Relaxed structures: Sc5C

In Sc5C, every Sc atom was replaced by Zr, La or Lu. Each began in the structure of Sc5C, and the atoms and the lattice relaxed within its symmetry.

Sc5C (R-3m), relaxed in SG4 (VASP):
{"group": "R-3m", "cell": {"a": 3.268, "c": 40.606}, "sites": [["C", "3b", 0, 0, 0.5], ["Sc", "3a", 0, 0, 0], ["Sc", "6c", 0, 0, 0.1969], ["Sc", "6c", 0, 0, 0.3978]]}

Zr5C (R-3m), relaxed in SG4 (VASP):
{"group": "R-3m", "cell": {"a": 3.241, "c": 39.125}, "sites": [["C", "3b", 0, 0, 0.5], ["Zr", "3a", 0, 0, 0], ["Zr", "6c", 0, 0, 0.1993], ["Zr", "6c", 0, 0, 0.3974]]}

Zr5C (R-3m), relaxed in r2SCAN (our DFT code):
{"group": "R-3m", "cell": {"a": 3.28, "c": 39.626}, "sites": [["C", "3b", 0, 0, 0.5], ["Zr", "3a", 0, 0, 0], ["Zr", "6c", 0, 0, 0.199], ["Zr", "6c", 0, 0, 0.3975]]}

La5C (R-3m), relaxed in SG4 (VASP):
{"group": "R-3m", "cell": {"a": 3.645, "c": 47.666}, "sites": [["C", "3b", 0, 0, 0.5], ["La", "3a", 0, 0, 0], ["La", "6c", 0, 0, 0.1971], ["La", "6c", 0, 0, 0.3933]]}

La5C (R-3m), relaxed in r2SCAN (our DFT code):
{"group": "R-3m", "cell": {"a": 3.732, "c": 49.046}, "sites": [["C", "3b", 0, 0, 0.5], ["La", "3a", 0, 0, 0], ["La", "6c", 0, 0, 0.1965], ["La", "6c", 0, 0, 0.3933]]}

Lu5C (R-3m), relaxed in SG4 (VASP):
{"group": "R-3m", "cell": {"a": 3.425, "c": 42.945}, "sites": [["C", "3b", 0, 0, 0.5], ["Lu", "3a", 0, 0, 0], ["Lu", "6c", 0, 0, 0.1972], ["Lu", "6c", 0, 0, 0.3975]]}

Lu5C (R-3m), relaxed in r2SCAN (our DFT code):
{"group": "R-3m", "cell": {"a": 3.466, "c": 43.258}, "sites": [["C", "3b", 0, 0, 0.5], ["Lu", "3a", 0, 0, 0], ["Lu", "6c", 0, 0, 0.1969], ["Lu", "6c", 0, 0, 0.3978]]}

Lu5C (R-3m), relaxed in HSE06 (our DFT code):
{"group": "R-3m", "cell": {"a": 3.51, "c": 43.833}, "sites": [["C", "3b", 0, 0, 0.5], ["Lu", "3a", 0, 0, 0], ["Lu", "6c", 0, 0, 0.1966], ["Lu", "6c", 0, 0, 0.3982]]}

Lu5C (R-3m), held on the lattice of Sc5C, relaxed in PBEsol (our DFT code):
{"group": "R-3m", "cell": {"a": 3.256, "c": 40.499}, "sites": [["C", "3b", 0, 0, 0.5], ["Lu", "3a", 0, 0, 0], ["Lu", "6c", 0, 0, 0.1993], ["Lu", "6c", 0, 0, 0.3971]]}

Lu5C (R-3m), held on the lattice of Sc5C, relaxed in SG4 (VASP):
{"group": "R-3m", "cell": {"a": 3.268, "c": 40.607}, "sites": [["C", "3b", 0, 0, 0.5], ["Lu", "3a", 0, 0, 0], ["Lu", "6c", 0, 0, 0.1992], ["Lu", "6c", 0, 0, 0.3973]]}

Lu5C (R-3m), held on the lattice of Sc5C, relaxed in r2SCAN (our DFT code):
{"group": "R-3m", "cell": {"a": 3.311, "c": 40.917}, "sites": [["C", "3b", 0, 0, 0.5], ["Lu", "3a", 0, 0, 0], ["Lu", "6c", 0, 0, 0.1987], ["Lu", "6c", 0, 0, 0.3971]]}
